Relaxed structures: P-4m2 InGaAs2(100) [zincblende (110)] on P-4m2 InGaP2(100) [zincblende (110)]

1 cell of InGaAs2(100) on 1 of InGaP2(100), with [010] along [010]; the film is strained by −3.5% and −3.7% in the plane and +2.7% along its normal. The learned potential PET-MAD placed the film on the substrate, for up to three pairs of terminations. DFT then relaxed up to 6 Å on each side of the interface, with the rest of the substrate held and the rest of the film rigid, and the same atoms of each slab alone.

The interface (12 As, 12 Ga, 12 In and 12 P atoms), relaxed in r2SCAN+rVV10:
48
Lattice="3.9847 0 0 0 5.7092 0 0 0 61.44" pbc="T T F"
P 1.987 3.951 6.969
In 3.978 5.305 7.535
P 0.001 1.534 9.108
Ga 1.994 2.845 9.079
P 1.992 4.134 11.108
In 0.001 5.697 11.141
P 0 1.548 13.109
Ga 1.992 2.855 13.109
In 0 0 15.102
P 1.992 4.161 15.102
P 0 1.548 17.094
Ga 1.992 2.855 17.094
In 0 0 19.086
P 1.992 4.161 19.086
P 0 1.548 21.079
Ga 1.992 2.855 21.079
In 0 0 23.071
P 1.992 4.161 23.071
Ga 1.993 2.847 25.038
P 0 1.54 25.082
P 1.991 4.162 27.003
In 3.984 0.009 27.1
Ga 1.993 2.873 28.973
P 3.984 1.56 29.121
As 1.993 4.419 30.865
Ga 0.001 0.107 30.981
In 1.994 2.955 33.013
As 0.002 1.333 33.094
Ga 0.001 0.066 35.19
As 1.994 4.41 35.161
As 0.004 1.334 37.29
In 1.995 2.939 37.289
Ga 0.004 0.073 39.41
As 1.997 4.416 39.409
As 0.004 1.334 41.53
In 1.995 2.939 41.529
Ga 0.004 0.073 43.65
As 1.997 4.416 43.649
As 0.004 1.334 45.771
In 1.995 2.939 45.77
Ga 0.004 0.073 47.89
As 1.997 4.416 47.89
As 0.005 1.304 50.022
In 1.997 2.923 49.988
As 2 4.418 52.117
Ga 0.008 0.09 52.195
In 1.991 2.511 53.825
As 0 1.06 54.471

The strained slab of P-4m2 InGaAs2(100) [zincblende (110)] alone (12 As, 6 Ga and 6 In atoms), relaxed in r2SCAN+rVV10:
24
Lattice="3.9847 0 0 0 5.7092 0 0 0 38.4" pbc="T T F"
As 1.994 4.285 7.248
Ga 0.002 5.381 8.076
In 1.995 2.978 9.555
As 0.003 1.355 9.809
As 1.996 4.382 11.791
Ga 0.003 0.052 11.893
As 0.004 1.334 13.966
In 1.995 2.939 13.965
Ga 0.004 0.073 16.086
As 1.997 4.416 16.085
As 0.004 1.334 18.206
In 1.995 2.939 18.205
Ga 0.004 0.073 20.326
As 1.997 4.416 20.325
As 0.004 1.334 22.447
In 1.995 2.939 22.445
Ga 0.004 0.073 24.566
As 1.997 4.416 24.566
As 0.005 1.304 26.698
In 1.997 2.923 26.664
As 2 4.418 28.793
Ga 0.008 0.09 28.871
In 1.991 2.511 30.501
As 0 1.06 31.147

The interface (12 As, 12 Ga, 12 In and 12 P atoms), relaxed in r2SCAN+rVV10:
48
Lattice="3.9847 0 0 0 5.7092 0 0 0 61.44" pbc="T T F"
P 1.987 3.951 6.833
In 3.978 5.305 7.4
Ga 1.994 2.845 8.943
P 0.001 1.534 8.973
P 1.992 4.134 10.973
In 0.001 5.697 11.005
P 0 1.548 12.974
Ga 1.992 2.855 12.974
In 0 0 14.966
P 1.992 4.161 14.966
P 0 1.548 16.959
Ga 1.992 2.855 16.959
In 0 0 18.951
P 1.992 4.161 18.951
P 0 1.548 20.943
Ga 1.992 2.855 20.943
In 0 0 22.936
P 1.992 4.161 22.936
P 3.981 1.551 24.927
Ga 1.989 2.853 24.917
P 1.985 4.163 26.901
In 3.978 5.708 26.917
P 3.974 1.56 28.9
Ga 1.981 2.849 28.876
In 3.974 0.083 30.934
As 1.982 4.172 30.953
As 3.97 1.556 33.059
Ga 1.977 2.923 33.071
In 3.969 0.077 35.173
As 1.976 4.178 35.186
As 3.966 1.551 37.294
Ga 1.973 2.917 37.294
In 3.965 0.074 39.414
As 1.973 4.178 39.415
As 3.966 1.551 41.534
Ga 1.973 2.917 41.535
In 3.965 0.074 43.654
As 1.973 4.178 43.656
As 3.966 1.551 45.775
Ga 1.973 2.917 45.775
In 3.965 0.074 47.895
As 1.973 4.178 47.896
Ga 1.976 2.893 49.971
As 3.968 1.516 50.057
As 1.976 4.193 52.05
In 3.97 0.112 52.298
Ga 1.968 2.52 53.788
As 3.962 1.421 54.607

The strained slab of P-4m2 InGaAs2(100) [zincblende (110)] alone (12 As, 6 Ga and 6 In atoms), relaxed in r2SCAN+rVV10:
24
Lattice="3.9847 0 0 0 5.7092 0 0 0 38.4" pbc="T T F"
As 1.971 3.909 7.244
In 3.963 5.363 7.881
Ga 1.972 2.945 9.517
As 3.965 1.555 9.6
In 3.966 0.057 11.728
As 1.973 4.145 11.695
As 3.966 1.551 13.833
Ga 1.973 2.917 13.834
In 3.965 0.074 15.953
As 1.973 4.178 15.954
As 3.966 1.551 18.073
Ga 1.973 2.917 18.074
In 3.965 0.074 20.193
As 1.973 4.178 20.195
As 3.966 1.551 22.314
Ga 1.973 2.917 22.314
In 3.965 0.074 24.434
As 1.973 4.178 24.435
Ga 1.976 2.893 26.51
As 3.968 1.516 26.596
As 1.976 4.193 28.589
In 3.97 0.112 28.837
Ga 1.968 2.52 30.326
As 3.962 1.421 31.146

The interface (12 As, 12 Ga, 12 In and 12 P atoms), relaxed in r2SCAN+rVV10:
48
Lattice="3.9847 0 0 0 5.7092 0 0 0 61.44" pbc="T T F"
P 3.98 1.449 6.717
Ga 1.989 2.497 7.411
In 0.002 0.016 8.854
P 1.992 4.179 9.029
P 0.002 1.523 10.938
Ga 1.995 2.837 11.002
In 0 0 12.961
P 1.992 4.161 12.961
P 0 1.548 14.953
Ga 1.992 2.855 14.953
In 0 0 16.945
P 1.992 4.161 16.945
P 0 1.548 18.938
Ga 1.992 2.855 18.938
In 0 0 20.93
P 1.992 4.161 20.93
P 0 1.548 22.922
Ga 1.992 2.855 22.922
In 3.984 0.009 24.926
P 1.99 4.169 24.892
P 3.984 1.56 26.927
Ga 1.992 2.855 26.856
P 1.992 4.191 28.793
In 3.984 0 28.918
In 1.996 2.933 30.986
As 0.003 1.33 31.16
As 1.997 4.401 33.135
Ga 0.004 0.054 33.238
As 0.006 1.317 35.325
In 1.998 2.927 35.265
Ga 0.006 0.04 37.411
As 1.999 4.383 37.41
As 0.006 1.301 39.532
In 1.997 2.906 39.53
Ga 0.006 0.04 41.651
As 1.999 4.383 41.651
As 0.006 1.301 43.772
In 1.997 2.906 43.771
Ga 0.006 0.04 45.892
As 1.999 4.383 45.891
As 0.006 1.301 48.012
In 1.997 2.906 48.011
Ga 0.008 0.016 50.088
As 2.001 4.348 50.174
As 0.009 1.315 52.166
In 2.002 2.944 52.414
Ga 0.001 5.352 53.904
As 1.995 4.253 54.723
